Relaxed surfaces of Pt3GaGe5 (P3m1)

Miller indices refer to the conventional cell with roughly a = 4.2 Å, c = 10.4 Å. A slab's termination, or an adsorbate's site, needn't be the most stable one. Unless it was free, the lattice is the bulk crystal's, which may come from another functional.

A (0001) slab (2 Ga, 10 Ge and 6 Pt atoms), relaxed in r2SCAN with the first 10 atoms held:
18
Lattice="4.2377 0 0 -2.1189 3.67 0 0 0 33.2234" pbc="T T F"
Pt 2.119 1.223 11.454
Ge 0 2.447 12.236
Ge 2.119 1.223 14.013
Pt 0 2.447 14.867
Ge 0 0 15.741
Ge 0 2.447 17.483
Pt 0 0 18.336
Ge 2.119 1.223 19.259
Ga 0 0 20.942
Pt 2.119 1.223 21.826
Ge 0 2.447 7.223
Pt 0 0 8.052
Ge 2.119 1.223 8.877
Ga 0 0 10.602
Ge 0 2.447 22.569
Ge 2.119 1.223 24.402
Pt 0 2.447 25.149
Ge 0 0 26.009

A (0001) slab (2 Ga, 10 Ge and 6 Pt atoms), relaxed in r2SCAN with the first 10 atoms held:
18
Lattice="4.2377 0 0 -2.1189 3.67 0 0 0 33.188" pbc="T T F"
Pt 0 0 11.433
Ge 2.119 1.223 12.356
Ga 0 0 14.038
Pt 2.119 1.223 14.923
Ge 0 2.447 15.705
Ge 2.119 1.223 17.483
Pt 0 2.447 18.336
Ge 0 0 19.21
Ge 0 2.447 20.952
Pt 0 0 21.806
Ge 2.119 1.223 7.206
Pt 0 2.447 8.063
Ge 0 0 8.831
Ge 0 2.447 10.626
Ge 2.119 1.223 22.756
Ga 0 0 24.444
Pt 2.119 1.223 25.268
Ge 0 2.447 26.024

A (10-11) slab (3 Ga, 15 Ge and 9 Pt atoms), relaxed in r2SCAN with the first 9 atoms held:
27
Lattice="4.2377 0 0 2.1189 11.0027 0 0 0 22.89" pbc="T T F"
Ge 4.238 2.391 10.57
Ge 2.119 6.102 10.586
Ge 4.238 9.828 10.606
Pt 4.238 4.87 11.447
Pt 2.119 1.245 11.462
Pt 2.119 8.549 11.451
Ga 4.238 0.003 12.32
Ge 2.119 3.658 12.316
Ge 4.238 7.337 12.32
Ge 2.122 3.642 7.206
Ge 4.241 7.304 7.196
Ge 0.003 0.007 7.294
Pt 4.24 2.465 8.012
Pt 2.121 6.087 8.032
Pt 4.24 9.754 8.054
Ga 2.119 1.23 8.843
Ge 4.238 4.88 8.846
Ge 2.121 8.546 8.854
Ge 4.237 4.863 14.047
Ge 2.119 1.204 14.055
Ge 2.119 8.586 14.071
Pt 4.236 0.037 14.899
Pt 2.117 3.667 14.864
Pt 4.236 7.296 14.853
Ge 4.236 2.455 15.738
Ge 2.117 6.135 15.71
Ga 4.234 9.763 15.652

A (10-12) slab (4 Ga, 20 Ge and 12 Pt atoms), relaxed in r2SCAN with the first 14 atoms held:
36
Lattice="4.2377 0 0 0 12.7069 0 0 0 26.1687" pbc="T T F"
Ge 0 0.657 11.042
Ge 2.119 7.059 11.077
Pt 2.119 12.018 11.589
Ge 2.119 4.224 12.068
Ga 0 10.589 12.076
Pt 0 2.804 12.561
Ge 2.119 1.401 13.067
Ge 0 7.803 13.102
Pt 2.119 6.343 13.567
Ge 2.119 11.244 14.038
Ge 0 4.939 14.072
Pt 0 9.898 14.584
Ge 0 2.104 15.064
Ga 2.119 8.47 15.072
Ge 0 11.909 7.351
Pt 2.119 10.542 7.824
Ge 0 9.065 8.017
Ge 2.119 2.836 8.139
Pt 0 1.441 8.621
Ge 0 6.408 8.936
Ga 2.119 0.041 9.077
Pt 2.119 4.981 9.586
Ge 0 3.566 10.043
Ge 2.119 9.85 10.175
Pt 0 8.448 10.642
Pt 2.119 0.704 15.499
Ge 0 12.07 15.995
Ge 2.119 5.605 16.11
Pt 0 4.13 16.554
Ge 0 9.144 17.068
Ge 2.119 2.741 17.207
Pt 2.119 7.784 17.53
Ga 0 6.334 17.899
Ge 2.119 0.111 18.158
Pt 0 11.334 18.319
Ge 2.119 9.97 18.917

A (10-13) slab (5 Ga, 25 Ge and 15 Pt atoms), relaxed in r2SCAN with the first 19 atoms held:
45
Lattice="4.2377 0 0 2.1189 15.1264 0 0 0 28.0179" pbc="T T F"
Pt 4.238 13.064 11.495
Ga 2.119 11.567 11.69
Ge 2.119 8.632 12.143
Pt 4.238 7.109 12.31
Ge 2.119 5.633 12.528
Ge 2.119 2.658 12.938
Pt 4.238 1.168 13.14
Ge 4.238 14.819 13.358
Ge 4.238 11.82 13.742
Pt 2.119 10.393 14.012
Ga 4.238 8.896 14.207
Ge 4.238 5.961 14.66
Pt 2.119 4.438 14.827
Ge 4.238 2.962 15.044
Ge 2.119 15.113 15.454
Pt 4.238 13.623 15.657
Ge 2.119 12.148 15.875
Ge 2.119 9.148 16.259
Pt 4.238 7.721 16.528
Ge 2.123 13.893 7.337
Pt 4.242 12.502 7.59
Ge 2.122 11.078 7.668
Ge 2.123 2.113 8.817
Pt 4.241 0.685 9.04
Ga 4.24 14.364 9.249
Ge 4.239 11.211 9.714
Pt 2.12 9.703 9.844
Ge 4.24 8.176 9.915
Ge 4.239 5.417 10.262
Pt 2.122 3.911 10.653
Ge 4.241 2.454 10.852
Ge 2.12 14.517 11.246
Ga 2.118 6.208 16.691
Ge 2.115 3.196 17.151
Pt 4.234 1.679 17.309
Ge 2.117 0.201 17.717
Pt 2.117 11.092 18.141
Ge 4.236 12.644 18.126
Ge 4.236 9.623 18.282
Ge 4.236 6.409 18.726
Pt 2.115 5.007 18.966
Ga 4.234 3.527 19.101
Ge 2.117 9.681 20.33
Pt 4.235 8.271 20.355
Ge 2.116 6.877 20.749
